Relaxed structures: Mo0.75W0.25Se2 on HfSSe

In the stack, the two sheets are strained by up to about 3% to share a cell.

The stack (Hf13Mo12S13Se45W4), relaxed in r2SCAN+rVV10:
87
Lattice="13.2663 0 0 6.6332 11.489 0 0 0 23.832" pbc="T T F"
S 7.655 0.295 6.996
S 4.082 1.179 6.996
S 13.776 2.062 6.996
S 10.205 2.946 6.996
S 6.633 3.83 6.996
S 3.06 4.712 6.996
S 12.756 5.597 6.996
S 9.183 6.482 6.996
S 5.613 7.365 6.996
S 15.307 8.249 6.997
S 11.735 9.132 6.996
S 8.163 10.017 6.996
S 17.86 10.9 6.996
Hf 0 0 8.387
Hf 9.694 0.884 8.387
Hf 6.122 1.768 8.386
Hf 2.551 2.651 8.387
Hf 12.246 3.535 8.387
Hf 8.674 4.419 8.386
Hf 5.103 5.303 8.386
Hf 14.797 6.187 8.387
Hf 11.226 7.07 8.386
Hf 7.654 7.954 8.387
Hf 17.349 8.838 8.387
Hf 13.776 9.722 8.386
Hf 10.204 10.605 8.387
Se 2.041 0.592 9.999
Se 11.736 1.472 10
Se 8.166 2.358 9.998
Se 4.594 3.241 9.999
Se 14.285 4.123 9.998
Se 10.712 5.009 9.998
Se 7.143 5.892 10
Se 16.837 6.772 9.996
Se 13.264 7.658 9.989
Se 9.692 8.546 9.995
Se 6.124 9.426 9.999
Se 15.82 10.309 9.993
Se 12.248 11.197 9.992
Se 3.627 2.084 13.51
Se 6.939 2.086 13.512
Se 10.259 2.087 13.51
Se 13.576 2.086 13.509
Se 5.286 4.956 13.509
Se 8.602 4.956 13.507
Se 11.922 4.955 13.513
Se 15.237 4.959 13.51
Se 6.945 7.829 13.509
Se 10.261 7.827 13.515
Se 13.579 7.831 13.52
Se 16.892 7.834 13.514
Se 8.602 10.696 13.511
Se 11.916 10.699 13.516
Se 15.232 10.702 13.517
Se 18.55 10.702 13.508
Mo 0.305 0.167 15.168
Mo 3.63 0.167 15.17
Mo 6.937 0.167 15.172
Mo 10.264 0.168 15.17
Mo 1.968 3.048 15.169
W 5.284 3.043 15.169
Mo 8.601 3.048 15.169
W 11.919 3.042 15.168
Mo 3.622 5.912 15.17
Mo 6.948 5.912 15.169
Mo 10.255 5.91 15.17
Mo 13.582 5.911 15.171
Mo 5.285 8.793 15.169
W 8.602 8.786 15.169
Mo 11.918 8.792 15.173
W 15.235 8.788 15.172
Se 3.628 2.086 16.827
Se 6.942 2.085 16.827
Se 10.261 2.086 16.827
Se 13.575 2.085 16.826
Se 5.285 4.956 16.827
Se 8.601 4.957 16.829
Se 11.918 4.955 16.827
Se 15.234 4.957 16.829
Se 6.945 7.83 16.827
Se 10.259 7.83 16.827
Se 13.578 7.83 16.828
Se 16.892 7.83 16.827
Se 8.601 10.7 16.827
Se 11.917 10.701 16.83
Se 15.235 10.7 16.828
Se 18.551 10.702 16.829
